Relaxed structures from a DFT study of self-trapped holes (a peroxide at charge +2) in amorphous In-Ga-Zn oxide (In:Ga:Zn = 4:1:1)

They can include metastable forms and reference structures, such as a clean host or a free molecule. Learned potentials proposed many of the starting structures, and made any amorphous part.

A periodic cell (Ga12In48O102Zn12, charge +1, net moment 1 μB), relaxed in HSE06:
174
Lattice="13.239 0 0 0 13.239 0 0 0 13.239" pbc="T T T"
O 6.91 5.278 0.166
O 8.412 7.89 0.306
Ga 12.009 6.494 0.449
O 10.685 10.909 0.39
O 10.981 5.04 0.497
O 4.122 0.004 0.692
O 5.699 7.974 0.685
O 1.746 1.901 0.755
O 3.328 10.085 0.809
In 0.742 3.793 0.859
O 11.641 8.193 0.883
In 4.946 11.308 0.887
O 6.984 11.671 0.86
In 5.056 4.62 0.968
O 0.425 5.892 1.038
In 3.624 7.991 1.036
Zn 8.817 1.774 1.099
O 6.854 1.653 1.329
In 13.044 0.844 1.428
O 9.154 13.08 1.358
In 13.222 9.479 1.497
O 3.543 5.881 1.752
In 7.253 6.972 1.79
O 4.481 2.873 2.035
O 8.872 5.365 2.079
In 2.901 0.809 2.184
O 12.537 2.784 2.202
O 1.405 8.239 2.311
In 10.631 11.611 2.322
Ga 7.758 12.266 2.398
O 1.199 12.885 2.411
In 10.82 4.317 2.513
O 11.639 0.086 2.784
Ga 5.805 1.665 2.822
O 9.391 2.689 2.796
O 6.11 5.385 2.785
O 12.336 10.578 2.99
O 5.185 11.089 3.03
O 1.273 4.413 3.102
O 3.999 8.238 3.11
Zn 3.082 3.618 3.167
O 11.745 6.069 3.165
In 0.681 6.431 3.193
O 8.87 11.001 3.179
In 7.772 4.187 3.378
O 7.214 8.299 3.517
O 4.468 0.573 3.595
O 6.97 0.017 3.755
In 4.3 6.214 3.768
In 10.812 1.553 4.045
O 2.249 1.991 3.973
In 2.292 8.863 4.207
In 5.41 9.309 4.16
In 0.19 12.403 4.155
O 6.665 2.591 4.291
In 0.241 2.991 4.251
Ga 5.559 12.159 4.503
O 11.271 3.605 4.575
Ga 11.26 7.143 4.569
O 13.012 7.805 4.625
O 3.956 4.366 4.704
In 8.405 9.643 4.724
O 2.319 6.794 4.794
O 10.381 8.792 4.781
O 1.179 10.46 4.817
O 12.74 1.166 4.914
O 5.707 7.24 5.037
Ga 3.278 0.782 5.11
O 8.38 5.19 5.051
In 12.392 9.739 5.076
O 9.688 0.391 5.291
O 6.577 10.692 5.3
In 7.818 1.144 5.521
Zn 5.393 3.408 5.553
O 3.764 9.627 5.579
O 12.038 11.69 5.614
O 1.754 13.033 5.565
O 4.296 12.531 5.855
Zn 2.807 3.53 6.219
In 9.987 4.567 6.189
O 10.783 6.534 6.246
Zn 2.522 11.198 6.213
O 4.099 1.991 6.335
In 7.127 6.262 6.334
O 0.882 3.092 6.372
Ga 2.097 6.511 6.642
O 7.994 8.141 6.59
O 9.042 10.647 6.551
In 10.398 12.241 6.744
In 0.489 0.915 6.821
O 8.738 2.702 6.754
O 6.834 13.164 6.833
O 6.089 4.422 6.999
O 0.391 5.88 7.02
In 9.92 8.729 7.138
O 3.054 5.085 7.237
Zn 4.418 8.693 7.172
O 12.054 8.999 7.153
Zn 7.142 11.177 7.256
O 11.389 3.781 7.55
Zn 12.28 7.089 7.489
In 4.975 0.471 7.615
Ga 13.196 4.189 7.597
O 2.637 7.954 7.635
O 11.897 0.632 7.726
O 5.636 7.054 7.782
O 1.478 11.213 7.903
In 10.328 2.061 8.048
O 8.674 5.3 7.977
O 5.701 9.84 8.223
O 1.884 0.94 8.335
O 9.492 0.146 8.431
In 7.47 3.545 8.379
In 4.637 5.319 8.489
In 13.004 10.308 8.579
O 10.968 11.047 8.575
In 7.019 8.289 8.745
O 6.256 1.728 8.911
O 9.048 8.617 9.087
O 4.251 12.549 9.124
O 0.507 3.888 9.3
O 11.463 6.895 9.274
O 7.491 11.504 9.34
Zn 1.912 2.513 9.445
In 2.091 12.417 9.511
In 7.761 0.37 9.63
In 11.355 12.931 9.58
O 8.925 2.494 9.663
In 9.758 5.819 9.65
In 2.487 8.091 9.728
O 3.509 3.571 9.76
O 6.143 4.472 9.8
O 0.441 8.661 9.778
O 3.424 6.301 9.985
In 9.367 10.472 9.999
In 5.14 10.887 10
O 3.202 9.92 10.222
O 13.096 11.855 10.181
Zn 5.189 2.707 10.303
O 11.449 1.574 10.569
O 10.861 4.343 10.633
Ga 12.208 7.94 10.604
O 6.431 7.789 10.716
O 1.424 1.463 11.034
In 12.868 4.569 11.036
Ga 10.066 2.754 11.138
Ga 3.178 4.838 11.086
O 10.237 12.078 11.164
O 8.547 5.768 11.279
O 11.161 9.294 11.258
In 6.413 5.821 11.415
O 2.571 12.217 11.521
O 7.573 0.323 11.711
Ga 12.966 1.493 11.683
O 12.672 6.612 11.847
O 4.739 1.767 11.86
O 8.473 10.128 11.929
O 1.607 4.788 12.033
O 5.447 10.567 12.016
In 12.143 11.35 12.073
O 4.604 4.948 12.205
In 2.448 10.236 12.192
In 2.966 0.843 12.318
O 2.532 8.019 12.389
In 6.76 8.971 12.429
O 12.741 3.107 12.536
Zn 1.389 6.617 12.697
In 8.66 12.103 12.716
O 12.579 0.103 12.827
O 9.268 2.871 12.777
Zn 6.143 1.02 12.881
O 0.454 10.292 12.939
In 10.006 9.024 13.043
In 8.975 4.955 13.151

A periodic cell (Ga12In48O102Zn12, charge +1, net moment 1 μB), relaxed in HSE06:
174
Lattice="13.239 0 0 0 13.239 0 0 0 13.239" pbc="T T T"
O 6.915 5.303 0.191
O 8.486 7.778 0.215
Ga 12.031 6.498 0.446
O 10.756 10.87 0.386
O 10.991 5.053 0.496
O 4.129 13.232 0.689
O 1.757 1.897 0.758
O 5.752 8.069 0.805
O 3.325 10.106 0.822
In 0.763 3.803 0.857
O 11.653 8.189 0.891
In 4.96 11.291 0.901
O 6.992 11.67 0.877
In 5.069 4.718 1.013
O 0.444 5.899 1.036
Zn 8.816 1.807 1.07
In 3.647 8.016 1.077
O 9.19 13.109 1.272
In 13.037 0.876 1.428
O 6.866 1.497 1.359
In 13.209 9.508 1.479
O 3.56 5.934 1.827
In 7.358 7.014 1.819
O 4.544 2.93 2.032
O 8.887 5.361 2.099
In 2.883 0.77 2.178
O 12.542 2.813 2.199
O 1.395 8.264 2.297
In 10.665 11.663 2.265
Ga 7.784 12.385 2.358
O 1.17 12.882 2.409
In 10.819 4.322 2.512
O 11.634 0.135 2.792
Ga 5.79 1.664 2.822
O 9.372 2.693 2.789
O 6.136 5.49 2.862
O 12.344 10.611 2.991
O 1.292 4.412 3.091
O 5.126 11.002 3.052
Zn 3.101 3.61 3.153
O 11.766 6.07 3.166
In 0.692 6.437 3.17
O 3.98 8.298 3.168
O 8.924 11.173 3.191
In 7.762 4.204 3.4
O 7.48 8.424 3.373
O 4.45 0.563 3.568
O 6.942 13.217 3.787
In 4.293 6.245 3.872
O 2.245 1.986 3.958
In 5.646 9.142 3.984
In 10.784 1.581 4.07
In 0.238 3.004 4.241
In 2.252 8.899 4.164
In 0.152 12.435 4.156
O 6.665 2.578 4.28
Ga 5.554 12.072 4.498
O 11.241 3.629 4.576
Ga 11.283 7.15 4.56
O 13.024 7.832 4.615
In 8.495 9.746 4.631
O 3.953 4.343 4.708
O 2.285 6.813 4.753
O 10.405 8.802 4.775
O 1.173 10.48 4.827
O 12.72 1.194 4.926
Ga 3.272 0.762 5.089
O 8.316 5.216 5.083
In 12.381 9.757 5.081
O 9.678 0.397 5.308
O 5.396 7.363 5.307
O 6.538 10.589 5.278
In 7.79 1.108 5.535
Zn 5.389 3.371 5.55
O 12.035 11.705 5.634
O 1.721 13.061 5.575
O 3.615 9.69 5.81
O 4.264 12.48 5.816
Zn 2.805 3.504 6.203
In 9.938 4.605 6.213
O 10.783 6.56 6.242
O 4.094 1.952 6.324
In 6.981 6.286 6.286
Zn 2.395 11.269 6.289
O 0.873 3.111 6.365
O 9.033 10.622 6.524
Ga 2.103 6.489 6.585
O 8.704 2.689 6.74
O 7.946 8.083 6.669
In 0.468 0.951 6.837
In 10.374 12.236 6.75
O 6.812 13.083 6.82
O 6.057 4.382 7.005
O 0.4 5.901 7.021
Zn 4.681 8.408 7.008
In 9.885 8.667 7.094
O 3.043 5.071 7.215
O 12.026 9.015 7.155
Zn 7.116 11.075 7.245
O 11.379 3.793 7.533
Zn 12.292 7.116 7.491
O 2.743 7.979 7.463
In 4.961 0.421 7.598
Ga 13.184 4.207 7.594
O 11.882 0.657 7.744
In 10.303 2.072 8.026
O 8.706 5.253 7.993
O 5.718 6.919 7.973
O 1.413 11.242 7.953
O 5.758 9.749 8.194
O 1.891 0.953 8.333
O 9.467 0.15 8.418
In 7.463 3.542 8.38
In 4.605 5.228 8.516
In 12.944 10.325 8.599
O 10.94 11.078 8.576
In 7.088 8.229 8.804
O 6.236 1.694 8.886
O 9.116 8.59 9.102
O 4.239 12.494 9.101
O 0.502 3.888 9.294
O 11.513 6.85 9.278
O 7.487 11.466 9.351
Zn 1.91 2.524 9.453
In 2.075 12.442 9.536
In 7.733 0.342 9.607
In 9.789 5.798 9.642
In 2.516 8.127 9.558
In 11.318 12.954 9.592
O 8.922 2.49 9.656
O 0.458 8.647 9.71
O 3.51 3.583 9.783
O 6.135 4.409 9.833
O 3.333 6.302 9.928
In 9.374 10.454 10.003
In 5.162 10.827 9.96
O 3.216 9.896 10.209
O 13.065 11.878 10.188
Zn 5.189 2.662 10.303
O 11.429 1.574 10.6
O 10.88 4.339 10.648
Ga 12.242 7.93 10.586
O 6.448 7.776 10.767
O 1.415 1.44 11.022
In 12.882 4.572 11.041
Ga 10.046 2.768 11.137
Ga 3.177 4.876 11.099
O 8.541 5.713 11.241
O 11.193 9.288 11.232
O 10.219 12.07 11.171
In 6.425 5.794 11.412
O 2.559 12.196 11.53
O 7.526 0.323 11.687
Ga 12.958 1.492 11.685
O 12.703 6.621 11.848
O 4.715 1.761 11.867
O 1.612 4.788 12.049
O 8.484 10.115 11.953
O 5.451 10.548 12.001
In 12.163 11.354 12.07
O 4.587 5.035 12.231
In 2.479 10.197 12.184
In 2.951 0.824 12.324
O 12.762 3.105 12.542
O 2.589 8.011 12.459
In 6.769 8.961 12.456
Zn 1.412 6.635 12.691
In 8.621 12.111 12.678
O 12.585 0.105 12.838
O 9.243 2.914 12.772
Zn 6.099 0.986 12.895
O 0.473 10.268 12.907
In 10.034 9.009 13.021
In 8.987 5.017 13.148
